Relaxed structures from a DFT study of interstitial H near the interface of HfO2/SiO2 on Si0.75Ge0.25(001) strained to Si

They can include metastable forms and reference structures, such as a clean host or a free molecule. Learned potentials proposed many of the starting structures, and made any amorphous part.

A periodic cell (Ge22H5Hf33O130Si100, charge -1), relaxed in r2SCAN:
290
Lattice="10.8885 0 0 0 10.8885 0 1.0626 -0.3853 38.1647" pbc="T T T"
O 2.842 2.685 0.031
O 8.338 8.127 0.126
Si 4.05 3.772 0.206
Si 9.508 9.253 0.227
Si 2.068 7.142 0.271
Si 4.045 9.469 0.299
Si 1.547 1.752 0.358
H 4.602 6.302 0.401
Si 7.178 7.02 0.421
Si 7.516 1.796 0.517
Si 9.138 3.58 0.519
Si 3.492 5.709 1.336
Si 0.263 8.101 1.531
Ge 2.791 0.08 1.6
Si 5.669 2.73 1.635
Si 8.557 0.06 1.652
Ge 8.262 5.403 1.74
Ge 5.596 8.264 1.655
Ge 0.1 2.854 1.816
Ge 1.679 4.402 2.895
Si 4.261 1.394 2.992
Si 9.79 6.775 2.984
Si 1.504 9.514 3.004
Ge 7.026 9.674 2.99
Si 6.893 4.09 3.145
Si 9.794 1.337 3.169
Si 4.373 6.862 3.154
Ge 2.874 2.805 4.334
Si 5.598 0.064 4.404
Si 8.34 2.723 4.434
Si 0.2 5.473 4.425
Si 2.893 8.193 4.399
Ge 8.389 8.176 4.351
Si 0.248 -0.025 4.484
Si 5.646 5.484 4.539
Si 1.592 1.394 5.803
Si 6.963 1.39 5.772
Si 4.234 4.113 5.788
Si 9.722 4.111 5.792
Si 1.527 6.846 5.762
Si 7.041 6.841 5.839
Si 9.727 9.535 5.782
Si 4.274 9.552 5.784
Ge 8.342 0.016 7.147
Si 2.957 0.06 7.171
Ge 5.596 2.742 7.157
Si 11.086 2.74 7.165
Ge 2.889 5.494 7.167
Si 8.404 5.483 7.189
Si 5.647 8.2 7.179
Ge 11.056 8.162 7.178
Si 9.725 1.381 8.535
Ge 1.558 9.583 8.548
Si 4.284 1.384 8.596
Si 1.531 4.114 8.556
Ge 6.983 4.14 8.556
Si 4.298 6.828 8.555
Si 9.715 6.813 8.613
Si 6.996 9.546 8.573
Si 5.678 0.039 9.945
Si 11.024 0.013 9.922
Si 2.936 2.804 9.911
Ge 8.345 2.712 9.957
Si 5.613 5.481 9.959
Si 11.087 5.459 9.961
Ge 2.948 8.187 9.964
Si 8.348 8.195 9.955
Si 1.54 1.407 11.144
Si 9.691 4.123 11.294
Si 1.551 6.816 11.34
Si 6.97 6.842 11.3
Si 4.359 9.572 11.299
Si 6.991 1.354 11.407
Si 4.294 4.123 11.371
Si 9.684 9.554 11.365
Ge 2.944 0.116 12.521
Ge 11.045 2.67 12.559
Si 2.963 5.541 12.72
Ge 8.321 5.485 12.702
Si 11.083 8.189 12.694
Si 8.325 -0.014 12.813
Si 5.647 2.739 12.773
Ge 5.667 8.201 12.763
Ge 1.549 4.08 13.906
Si 1.633 9.603 13.892
Si 4.275 1.337 14.09
Si 9.758 1.328 14.081
Si 9.73 6.856 14.092
Si 6.973 4.11 14.171
Si 4.225 6.916 14.202
Ge 7.021 9.533 14.365
Si 2.629 2.505 15.245
Si 10.903 5.219 15.249
Si 0.534 0.184 15.316
Si 8.699 2.978 15.332
Si 3.246 8.773 15.367
Si 5.039 10.424 15.418
Si 5.83 5.763 15.459
Si 8.238 7.839 15.637
O 1.559 1.38 15.772
O 9.802 4.11 15.829
O 7.05 6.755 15.916
H 0.779 5.83 16.359
O 3.065 3.301 16.597
O 8.157 2.204 16.673
O 11.173 10.251 16.727
H 5.271 -0.033 16.828
O 2.459 8.647 16.842
O 5.111 5.401 16.884
O 8.887 8.076 17.14
Si 1.261 9.363 17.69
Si 2.588 3.379 18.135
O 6.461 3.543 18.093
Si 7.851 2.714 18.173
O 1.061 3.969 18.249
O 10.023 5.907 18.185
Si 5.303 4.653 18.29
Si 9.775 7.498 18.372
O 11.206 8.252 18.401
O 9.218 3.461 18.675
O 2.681 1.903 18.768
O 3.816 4.223 18.813
Si 10.495 4.484 18.819
O 1.95 10.262 18.852
O 7.456 1.485 19.126
O 5.936 5.584 19.461
Si 2.058 0.752 19.694
O 8.992 7.737 19.807
O 11.444 1.274 20.06
O 6.662 10.062 20.15
Si 7.527 0.539 20.418
O 10.725 4.724 20.394
O 9.12 0.245 20.619
O 2.917 0.56 21.046
Si 6.381 5.183 20.968
Si 10.384 1.025 21.227
O 7.825 4.524 21.241
Si 9.188 7.984 21.398
Hf 5.994 8.789 21.477
O 5.279 4.149 21.599
O 6.381 6.653 21.681
O 7.063 1.208 21.806
O 3.244 5.746 21.827
O 10.359 8.944 21.763
Hf 9.71 4.454 21.995
O 4.143 8.218 22.045
O 10.024 2.407 22.073
O 9.315 6.571 22.249
O 7.849 8.565 22.229
O 2.846 3.13 22.33
O 1.543 7.686 22.316
Si 3.882 4.354 22.354
O 11.042 0.271 22.505
Si 3.007 7.174 22.534
O 5.385 10.267 22.739
Hf 3.142 1.02 22.954
O 11.287 4.803 23.311
Hf 0.688 9.223 23.295
Hf 7.577 6.626 23.503
O 2.58 9.941 23.456
Hf 6.573 0.839 23.696
O 4.898 1.947 23.745
O 1.586 1.801 23.9
O 3.834 4.59 24.011
O 6.465 4.995 23.979
Hf 10.43 1.526 24.128
O 8.855 4.852 24.117
O 8.403 1.967 24.169
O 3.342 7.196 24.209
O 5.875 7.604 24.208
Hf 1.841 3.815 24.338
Hf 4.434 9.182 24.291
O 11.458 7.813 24.826
Hf 10.425 6.019 24.901
O 10.629 10.585 24.896
O 8.728 7.441 24.954
O 6.22 10.135 25.05
Hf 5.036 5.908 25.147
O 3.715 0.321 25.217
Hf 7.497 3.593 25.176
O 10.994 3.061 25.422
O 1.377 5.466 25.631
O 6.576 1.657 25.706
Hf 4.537 2.182 25.885
O 2.714 2.995 26.059
O 5.582 3.995 26.087
Hf 2.155 7.302 26.175
O 3.713 8.759 26.194
O 6.699 6.252 26.482
O 3.757 6.008 26.668
O 8.598 9.753 26.685
O 9.785 5.978 26.774
Hf 6.814 -0.26 26.917
O 1.451 0.758 27
Hf 8.295 7.57 26.95
O 1.277 9.103 27.029
Hf 10.517 10.403 26.954
O 7.992 3.741 27.066
Hf 3.013 10.457 27.07
O 9.918 1.436 27.189
Hf 0.935 2.698 27.324
O 4.69 0.869 27.509
O 6.487 8.8 27.711
Hf 6.508 4.898 28.057
O 1.952 6.894 28.233
O 9.967 7.927 28.183
O 7.265 1.117 28.347
O 10.385 3.897 28.359
Hf 8.874 2.478 28.542
O 2.237 3.777 28.474
O 4.904 3.652 28.609
Hf 3.379 5.454 28.659
O 8.016 6.16 28.711
Hf 9.948 5.834 28.922
O 5.225 6.372 29.007
O 2.762 9.717 29.03
O 10.615 10.316 29.029
Hf 0.828 8.491 29.143
Hf 5.597 1.863 29.366
O 0.918 1.851 29.49
Hf 5.766 8.315 29.548
O 7.298 3.452 29.563
O 5.414 10.476 29.817
O 3.721 1.495 30.04
O 11.071 6.91 30.267
O 9.277 1.862 30.43
Hf 2.347 2.953 30.358
O 2.902 5.087 30.536
O 7.385 8.201 30.52
Hf 10.896 0.469 30.742
Hf 3.609 10.355 30.682
O 9.533 4.65 30.89
O 4.396 8.457 31.029
O 0.901 9.338 31.044
O 5.846 2.474 31.389
Hf 7.926 3.218 31.566
O 1.93 0.837 31.746
O 1.043 3.666 31.807
Si 10.566 4.484 32.115
Si 7.71 8.378 32.095
O 3.494 3.353 32.217
O 7.06 4.899 32.227
O 9.169 7.807 32.347
Hf 11.163 7.85 32.317
O 9.878 0.066 32.422
O 2.389 7.183 32.399
O 7.464 9.92 32.484
Hf 2.509 5.158 32.627
Si 4.819 2.563 32.661
O 7.801 1.668 32.776
O 11.229 5.791 32.781
O 3.183 9.807 32.836
O 6.489 7.562 32.891
O 4.24 1.073 32.998
Si 8.413 0.216 33.089
Si 2.721 0.444 33.142
O 4.716 5.917 33.09
Hf 4.049 7.927 33.107
O 9.733 3.568 33.203
Si 6.367 5.911 33.247
O 5.43 3.265 33.992
O 11.183 8.723 34.086
O 1.894 0.743 34.456
O 2.444 5.176 34.578
O 8.299 0.036 34.709
O 7.181 5.827 34.651
Si 9.956 3.415 34.88
O 3.398 7.602 34.941
O 11.487 2.857 35.19
O 3.47 2.48 35.446
O 8.753 2.49 35.394
O 9.623 4.901 35.402
O 9.252 7.464 35.371
Si 5.104 2.712 35.516
Si 10.748 8.131 35.525
O 6.179 1.468 35.603
Si 1.929 1.923 35.591
Si 8.483 6.057 35.621
Si 2.432 6.44 35.592
Si 7.799 1.203 35.718
O 11.802 6.946 35.832
O 5.473 3.682 36.756
O 10.834 9.185 36.78
O 1.814 1.251 37.052
O 2.861 5.914 37.056
O 7.878 6.006 37.113
O 8.115 0.774 37.226
H 10.667 3.62 37.346
H 5.794 9.702 37.297
O 3.937 8.084 37.891

A periodic cell (Ge22H5Hf33O130Si100, charge -1), relaxed in r2SCAN:
290
Lattice="10.8885 0 0 0 10.8885 0 1.0626 -0.3853 38.1647" pbc="T T T"
O 2.822 2.791 0.083
O 8.299 8.147 0.115
Si 7.398 2.056 0.248
Si 9.439 9.313 0.214
Si 4.043 3.873 0.252
Si 1.984 7.088 0.322
Si 4.065 9.409 0.3
Si 1.591 1.764 0.354
Si 7.201 6.995 0.421
Si 9.199 3.611 0.53
Si 8.433 0.178 1.491
Si 0.218 8.171 1.503
Ge 2.83 0.08 1.565
Si 5.659 2.791 1.636
Si 3.067 5.536 1.648
Ge 5.592 8.209 1.647
Ge 0.09 2.777 1.802
Ge 8.305 5.413 1.755
Ge 7.051 9.687 2.921
Si 4.291 1.402 2.97
Ge 1.571 4.235 3.02
Si 9.794 6.825 2.977
Si 1.5 9.547 2.976
Si 9.713 1.293 3.122
Si 6.893 4.122 3.136
Si 4.328 6.838 3.121
Ge 8.386 8.21 4.34
Si 5.62 0.053 4.37
Si 8.331 2.732 4.404
Ge 2.931 2.762 4.385
Si 0.193 5.531 4.439
Si 2.897 8.228 4.375
Si 0.219 -0.008 4.45
Si 5.645 5.51 4.526
Si 6.97 1.393 5.75
Si 1.562 1.389 5.799
Si 4.26 4.134 5.799
Si 9.717 4.112 5.77
Si 1.557 6.875 5.761
Si 7.035 6.872 5.825
Si 9.731 9.549 5.776
Si 4.281 9.572 5.768
Ge 8.347 0.031 7.139
Si 2.953 0.068 7.158
Ge 5.611 2.739 7.151
Si 11.08 2.756 7.16
Ge 2.898 5.505 7.168
Si 8.4 5.499 7.164
Si 5.647 8.221 7.173
Ge 11.058 8.173 7.171
Si 9.725 1.394 8.532
Ge 6.995 4.145 8.543
Ge 1.562 9.59 8.542
Si 4.281 1.393 8.585
Si 1.53 4.127 8.55
Si 4.308 6.843 8.552
Si 9.713 6.821 8.599
Si 6.998 9.563 8.567
Si 11.028 0.024 9.914
Si 5.678 0.052 9.939
Si 2.936 2.814 9.903
Si 5.624 5.489 9.95
Si 8.35 8.206 9.946
Ge 8.35 2.724 9.957
Si 11.084 5.469 9.954
Ge 2.952 8.197 9.961
Si 1.543 1.416 11.139
Si 9.694 4.134 11.294
Si 1.551 6.826 11.333
Si 6.976 6.849 11.294
Si 4.363 9.582 11.295
Si 6.99 1.365 11.402
Si 4.299 4.132 11.362
Si 9.686 9.563 11.357
Ge 2.946 0.125 12.516
Ge 11.048 2.678 12.556
Si 2.966 5.55 12.711
Ge 8.324 5.494 12.702
Si 11.084 8.198 12.69
Si 8.326 -0.005 12.805
Si 5.649 2.749 12.77
Ge 5.672 8.207 12.758
Ge 1.556 4.087 13.901
Si 1.636 9.611 13.886
Si 4.277 1.345 14.086
Si 9.76 1.334 14.076
Si 9.734 6.864 14.09
Si 6.976 4.117 14.17
Si 4.228 6.922 14.197
Ge 7.026 9.539 14.36
Si 2.631 2.512 15.244
Si 10.907 5.224 15.245
Si 0.536 0.189 15.312
Si 8.701 2.982 15.332
Si 3.249 8.78 15.361
Si 5.043 10.431 15.411
Si 5.832 5.769 15.459
Si 8.242 7.845 15.638
O 1.558 1.388 15.764
O 9.806 4.114 15.821
O 7.051 6.764 15.91
H 0.782 5.833 16.356
O 3.066 3.303 16.597
O 8.164 2.204 16.672
O 11.177 10.256 16.722
H 5.275 -0.026 16.822
O 2.462 8.653 16.835
O 5.116 5.406 16.884
O 8.89 8.078 17.14
Si 1.264 9.368 17.688
Si 2.59 3.381 18.137
O 6.463 3.541 18.082
Si 7.854 2.714 18.174
O 1.063 3.972 18.248
O 10.028 5.91 18.184
Si 5.309 4.653 18.29
Si 9.78 7.501 18.374
O 11.21 8.256 18.395
O 9.221 3.465 18.67
O 2.682 1.906 18.771
O 3.82 4.225 18.811
Si 10.498 4.486 18.822
O 1.955 10.266 18.847
O 7.459 1.488 19.131
O 5.945 5.579 19.461
Si 2.062 0.753 19.698
O 8.999 7.739 19.808
O 0.559 1.269 20.066
O 6.663 10.063 20.154
Si 7.529 0.54 20.423
O 10.728 4.724 20.395
O 9.123 0.245 20.621
O 2.923 0.558 21.048
Si 6.388 5.181 20.971
Si 10.386 1.022 21.233
O 7.831 4.52 21.241
Si 9.195 7.983 21.401
Hf 5.999 8.789 21.484
O 5.284 4.148 21.599
O 6.389 6.652 21.68
O 7.066 1.206 21.813
O 3.248 5.742 21.828
O 10.367 8.941 21.763
Hf 9.716 4.45 22.001
O 4.147 8.214 22.038
O 10.029 2.405 22.076
O 9.32 6.569 22.249
O 7.857 8.564 22.231
O 2.856 3.123 22.332
O 1.549 7.682 22.319
Si 3.888 4.351 22.356
O 11.042 0.267 22.511
Si 3.013 7.171 22.535
O 5.386 10.265 22.745
Hf 3.152 1.016 22.958
O 11.294 4.795 23.314
Hf 0.695 9.219 23.299
Hf 7.583 6.625 23.506
O 2.587 9.937 23.458
Hf 6.578 0.834 23.705
O 4.904 1.943 23.756
O 1.593 1.794 23.902
O 3.839 4.588 24.012
O 6.471 4.994 23.977
Hf 10.437 1.52 24.138
O 8.861 4.848 24.117
O 8.41 1.96 24.173
O 3.349 7.194 24.209
O 5.88 7.603 24.206
Hf 1.848 3.808 24.344
Hf 4.439 9.18 24.3
O 11.466 7.81 24.829
Hf 10.432 6.015 24.902
O 10.639 10.579 24.905
O 8.735 7.436 24.958
Hf 5.041 5.905 25.147
O 6.226 10.129 25.057
O 3.722 0.314 25.225
Hf 7.501 3.588 25.174
O 11.004 3.053 25.428
O 1.385 5.461 25.631
O 6.583 1.651 25.714
Hf 4.545 2.174 25.9
O 2.721 2.989 26.066
O 5.589 3.991 26.083
Hf 2.16 7.294 26.18
O 3.72 8.75 26.2
O 6.705 6.246 26.479
O 3.762 6 26.669
O 8.605 9.746 26.693
O 9.8 5.975 26.774
Hf 6.818 -0.27 26.928
O 1.46 0.748 27.01
Hf 8.302 7.561 26.957
O 1.284 9.093 27.039
Hf 10.523 10.393 26.965
O 8 3.732 27.061
Hf 3.022 10.447 27.081
O 9.928 1.426 27.196
Hf 0.943 2.686 27.334
O 4.699 0.854 27.518
O 6.493 8.788 27.716
Hf 6.514 4.885 28.05
O 1.955 6.88 28.237
O 9.974 7.922 28.192
O 7.272 1.108 28.356
O 10.394 3.889 28.36
Hf 8.88 2.47 28.544
O 2.245 3.764 28.485
O 4.912 3.629 28.596
Hf 3.38 5.441 28.66
O 8.029 6.139 28.699
Hf 9.96 5.825 28.925
O 5.226 6.354 28.998
O 2.776 9.699 29.038
O 10.624 10.31 29.041
Hf 0.837 8.485 29.152
Hf 5.605 1.854 29.38
O 0.932 1.84 29.505
Hf 5.75 8.294 29.545
O 7.305 3.448 29.562
O 5.418 10.461 29.825
O 3.731 1.482 30.053
O 11.083 6.903 30.273
O 9.292 1.865 30.429
Hf 2.36 2.942 30.373
O 2.927 5.077 30.545
O 7.363 8.102 30.507
Hf 3.618 10.342 30.694
Hf 10.902 0.463 30.76
O 9.543 4.656 30.885
O 4.4 8.443 31.046
O 0.914 9.334 31.054
O 5.837 2.507 31.393
Hf 7.931 3.226 31.563
O 1.944 0.835 31.765
O 1.052 3.672 31.803
Si 10.573 4.485 32.112
Si 7.702 8.357 32.068
O 3.49 3.345 32.249
O 7.077 4.913 32.23
O 9.169 7.813 32.336
Hf 11.161 7.843 32.322
O 9.861 0.062 32.427
O 2.392 7.184 32.422
O 7.452 9.92 32.351
Hf 2.514 5.157 32.636
O 7.783 1.661 32.737
Si 4.832 2.577 32.686
O 11.233 5.787 32.791
O 6.501 7.565 32.919
O 3.206 9.809 32.853
Si 8.367 0.196 33.045
O 4.269 1.078 33.016
O 4.72 5.918 33.089
Hf 4.052 7.923 33.132
Si 2.75 0.45 33.156
O 9.746 3.559 33.191
Si 6.369 5.909 33.255
O 5.447 3.287 34.014
O 11.174 8.689 34.098
O 1.931 0.746 34.474
O 8.138 -0.053 34.637
O 2.464 5.165 34.589
O 7.157 5.799 34.672
Si 9.979 3.349 34.863
O 3.414 7.581 34.976
O 11.533 2.871 35.187
O 8.88 2.286 35.291
O 9.56 4.796 35.436
O 9.263 7.381 35.379
O 3.5 2.497 35.471
Si 10.74 8.089 35.534
Si 1.964 1.936 35.598
Si 5.129 2.766 35.557
Si 8.463 5.993 35.639
Si 2.442 6.416 35.617
Si 7.806 1.121 35.717
O 6.204 1.534 35.674
O 11.812 6.923 35.852
O 5.421 3.781 36.794
O 10.81 9.169 36.762
O 1.854 1.258 37.06
O 2.845 5.872 37.089
O 7.848 5.975 37.134
O 8.173 0.547 37.173
H 5.767 9.598 37.252
H 10.785 3.736 37.405
H 7.924 2.83 37.507
O 4 7.937 37.985

A periodic cell (Ge22H5Hf33O130Si100, charge -1), relaxed in r2SCAN:
290
Lattice="10.8885 0 0 0 10.8885 0 1.0626 -0.3853 38.1647" pbc="T T T"
O 2.978 2.899 0.02
O 8.289 8.134 0.137
Si 4.274 4.11 0.21
Si 9.454 9.265 0.22
Si 1.742 1.907 0.297
H 5.363 5.2 0.324
Si 4.056 9.389 0.308
Si 1.99 7.036 0.352
Si 7.173 6.964 0.387
Si 7.463 1.815 0.535
Si 9.129 3.564 0.508
Ge 2.834 0.113 1.528
Si 0.225 8.142 1.52
Si 8.496 0.052 1.646
Ge 5.574 8.166 1.639
Ge 0.103 2.77 1.739
Si 5.628 2.773 1.651
Ge 8.278 5.391 1.735
Si 3.022 5.455 1.699
Si 4.293 1.368 2.974
Si 9.78 6.792 2.975
Si 1.516 9.557 2.955
Ge 6.995 9.612 2.977
Si 6.9 4.085 3.144
Ge 1.502 4.232 3.051
Si 4.295 6.805 3.117
Si 9.78 1.309 3.151
Si 5.597 0.033 4.398
Ge 2.907 2.741 4.368
Si 8.351 2.725 4.424
Si 2.899 8.223 4.371
Ge 8.379 8.165 4.36
Si 0.248 -0.032 4.469
Si 0.156 5.52 4.475
Si 5.634 5.481 4.515
Si 1.574 1.375 5.818
Si 6.974 1.373 5.751
Si 4.242 4.112 5.787
Si 9.707 4.101 5.811
Si 7.019 6.833 5.836
Si 1.549 6.872 5.759
Si 9.728 9.529 5.775
Si 4.268 9.55 5.792
Ge 8.346 0.011 7.144
Ge 5.602 2.724 7.143
Si 2.95 0.05 7.182
Si 11.084 2.739 7.176
Ge 2.891 5.493 7.163
Si 8.383 5.48 7.192
Si 5.64 8.196 7.183
Ge 11.054 8.161 7.179
Si 9.722 1.376 8.54
Si 4.283 1.381 8.593
Si 1.532 4.116 8.558
Ge 6.975 4.125 8.556
Si 4.298 6.822 8.559
Si 9.709 6.809 8.608
Si 6.996 9.543 8.57
Ge 1.553 9.576 8.557
Si 5.678 0.035 9.943
Si 11.021 0.01 9.927
Si 2.937 2.803 9.91
Ge 8.341 2.706 9.961
Si 5.611 5.472 9.961
Si 11.082 5.456 9.96
Ge 2.945 8.181 9.968
Si 8.347 8.192 9.954
Si 1.541 1.405 11.144
Si 9.688 4.119 11.295
Si 1.546 6.812 11.342
Si 6.97 6.835 11.299
Si 4.358 9.568 11.299
Si 6.987 1.349 11.41
Si 4.292 4.118 11.376
Si 9.68 9.55 11.368
Ge 2.944 0.113 12.521
Ge 11.044 2.667 12.559
Si 2.96 5.537 12.721
Ge 8.32 5.481 12.704
Si 11.081 8.186 12.697
Si 8.322 -0.018 12.814
Si 5.646 2.735 12.777
Ge 5.667 8.196 12.762
Ge 1.548 4.075 13.906
Si 1.632 9.601 13.892
Si 4.274 1.333 14.093
Si 9.757 1.324 14.081
Si 9.729 6.852 14.094
Si 6.972 4.106 14.174
Si 4.223 6.913 14.202
Ge 7.02 9.527 14.366
Si 2.628 2.503 15.248
Si 0.533 0.181 15.317
Si 8.698 2.974 15.335
Si 10.903 5.215 15.25
Si 3.245 8.77 15.368
Si 5.038 10.419 15.419
Si 5.828 5.759 15.462
Si 8.238 7.835 15.64
O 1.556 1.378 15.771
O 9.801 4.106 15.827
O 7.048 6.752 15.915
H 0.78 5.827 16.358
O 3.063 3.3 16.597
O 8.159 2.199 16.675
O 11.173 10.248 16.727
H 5.271 -0.039 16.829
O 2.459 8.646 16.842
O 5.108 5.401 16.886
O 8.887 8.073 17.14
Si 1.261 9.362 17.693
Si 2.588 3.377 18.138
O 6.463 3.543 18.085
Si 7.851 2.713 18.175
O 1.061 3.968 18.249
O 10.022 5.905 18.183
Si 5.305 4.652 18.292
Si 9.775 7.496 18.375
O 11.207 8.249 18.399
O 9.219 3.461 18.673
O 2.68 1.901 18.766
O 3.817 4.221 18.814
Si 10.496 4.483 18.822
O 1.95 10.261 18.852
O 7.453 1.487 19.128
O 5.94 5.582 19.461
Si 2.059 0.751 19.698
O 8.993 7.737 19.807
O 0.558 1.274 20.064
O 6.663 10.063 20.152
Si 7.528 0.54 20.421
O 10.726 4.726 20.395
O 9.122 0.248 20.616
O 2.921 0.56 21.047
Si 6.387 5.186 20.971
Si 10.384 1.027 21.23
O 7.83 4.525 21.239
Si 9.193 7.987 21.399
Hf 5.997 8.793 21.484
O 5.284 4.153 21.6
O 6.388 6.657 21.679
O 7.067 1.209 21.809
O 3.249 5.749 21.828
O 10.367 8.945 21.757
Hf 9.714 4.456 22
O 4.144 8.221 22.038
O 10.026 2.411 22.073
O 9.319 6.574 22.248
O 7.856 8.57 22.23
O 2.853 3.131 22.331
O 1.546 7.686 22.319
Si 3.888 4.357 22.356
O 11.038 0.272 22.509
Si 3.012 7.177 22.535
O 5.385 10.272 22.742
Hf 3.148 1.022 22.957
O 11.292 4.806 23.311
Hf 0.691 9.225 23.296
Hf 7.582 6.632 23.505
O 2.582 9.943 23.455
Hf 6.578 0.842 23.7
O 4.903 1.951 23.746
O 1.589 1.802 23.897
O 3.839 4.594 24.013
O 6.47 5.002 23.978
Hf 10.434 1.527 24.135
O 8.86 4.857 24.117
O 8.408 1.97 24.169
O 3.348 7.201 24.209
O 5.879 7.611 24.204
Hf 1.845 3.818 24.338
Hf 4.436 9.188 24.296
O 11.464 7.818 24.828
Hf 10.431 6.023 24.903
O 10.637 10.586 24.9
O 8.735 7.446 24.955
Hf 5.041 5.914 25.149
O 6.224 10.138 25.052
O 3.719 0.323 25.216
Hf 7.5 3.597 25.174
O 11.002 3.066 25.422
O 1.384 5.47 25.63
O 6.581 1.662 25.706
Hf 4.542 2.186 25.883
O 2.719 2.998 26.059
O 5.586 4 26.086
Hf 2.16 7.305 26.179
O 3.719 8.763 26.197
O 6.705 6.258 26.48
O 3.763 6.013 26.67
O 8.603 9.758 26.687
O 9.794 5.985 26.774
Hf 6.817 -0.259 26.921
O 1.459 0.762 27.005
Hf 8.302 7.576 26.953
O 1.285 9.108 27.033
Hf 10.522 10.405 26.96
O 8 3.749 27.06
Hf 3.019 10.46 27.077
O 9.925 1.439 27.185
Hf 0.944 2.703 27.327
O 4.697 0.872 27.506
O 6.493 8.802 27.715
Hf 6.516 4.905 28.058
O 1.957 6.898 28.234
O 9.977 7.937 28.183
O 7.272 1.122 28.345
O 10.393 3.903 28.355
Hf 8.882 2.483 28.537
O 2.246 3.784 28.475
O 4.909 3.662 28.609
Hf 3.388 5.461 28.664
O 8.026 6.169 28.709
Hf 9.959 5.84 28.923
O 5.234 6.379 29.009
O 2.772 9.72 29.037
O 10.623 10.323 29.034
Hf 0.837 8.499 29.147
Hf 5.602 1.867 29.359
O 0.923 1.858 29.496
O 7.309 3.462 29.551
Hf 5.774 8.322 29.557
O 5.42 10.48 29.816
O 3.725 1.498 30.034
O 11.079 6.919 30.269
O 9.282 1.87 30.425
Hf 2.356 2.96 30.359
O 2.902 5.101 30.54
O 7.4 8.218 30.519
Hf 3.62 10.36 30.691
Hf 10.903 0.477 30.75
O 9.55 4.659 30.879
O 4.408 8.465 31.044
O 0.908 9.345 31.048
O 5.857 2.475 31.369
Hf 7.934 3.227 31.556
O 1.939 0.839 31.751
O 1.056 3.668 31.813
Si 10.579 4.491 32.108
Si 7.72 8.393 32.096
O 3.508 3.358 32.207
O 7.059 4.921 32.175
Hf 11.175 7.857 32.321
O 9.882 0.086 32.433
O 2.401 7.191 32.422
O 9.181 7.826 32.351
O 7.471 9.934 32.49
Si 4.835 2.567 32.647
Hf 2.525 5.162 32.638
O 7.803 1.684 32.772
O 11.24 5.797 32.777
O 6.494 7.574 32.882
O 3.191 9.809 32.852
O 4.256 1.072 32.974
Si 8.413 0.235 33.096
Si 2.735 0.451 33.146
O 4.724 5.924 33.086
Hf 4.057 7.934 33.132
O 9.736 3.573 33.188
Si 6.378 5.917 33.217
O 5.468 3.282 33.952
O 11.221 8.743 34.086
O 1.917 0.758 34.463
O 2.446 5.193 34.589
O 7.227 5.826 34.599
O 8.282 0.067 34.716
Si 9.975 3.424 34.863
O 3.438 7.588 34.982
O 11.506 2.874 35.17
O 9.284 7.478 35.329
O 3.489 2.539 35.372
O 8.774 2.511 35.397
O 9.668 4.919 35.373
Si 5.117 2.792 35.501
Si 10.77 8.151 35.519
O 6.182 1.536 35.623
Si 1.969 1.97 35.566
Si 8.52 6.069 35.57
Si 2.45 6.436 35.628
Si 7.793 1.242 35.724
O 11.833 6.985 35.862
O 5.459 3.831 36.662
O 10.804 9.202 36.781
O 1.921 1.34 37.047
O 2.832 5.865 37.095
O 7.911 6.025 37.052
O 8.106 0.799 37.23
H 5.761 9.543 37.242
H 10.642 3.602 37.33
O 3.996 7.899 38.026
